Relaxed point defects in CaCdPd6 (Pmma)

Each is one defect in a periodic cell, named by the atoms that it adds and removes. Nearby atoms may have rearranged, and its site needn't be the most stable one. Unless it was free, the lattice is the bulk crystal's, which may come from another functional.

One interstitial H atom (Ca2Cd2HPd12), relaxed in r2SCAN with the lattice free:
17
Lattice="0 -4.0521 0.0001 -5.7017 -4.0521 0.0001 0 -8.1037 -11.51" pbc="T T T"
Pd -5.594 -14.159 -11.477
Pd -2.699 -10.107 -11.477
Ca -4.147 -12.132 -10.025
Pd -1.296 -8.079 -9.977
Pd -5.617 -10.106 -8.549
Pd -2.676 -10.106 -8.549
Pd -4.147 -8.08 -7.142
Cd -1.296 -8.08 -7.15
Pd -5.571 -10.106 -5.75
Pd -2.722 -6.054 -5.75
Cd -4.147 -8.08 -4.357
Pd -1.296 -4.028 -4.36
Pd -5.542 -6.055 -2.955
Pd -2.751 -6.055 -2.955
Pd -4.147 -4.028 -1.507
Ca -1.296 -4.029 -1.452
H -4.147 -6.028 -1.157
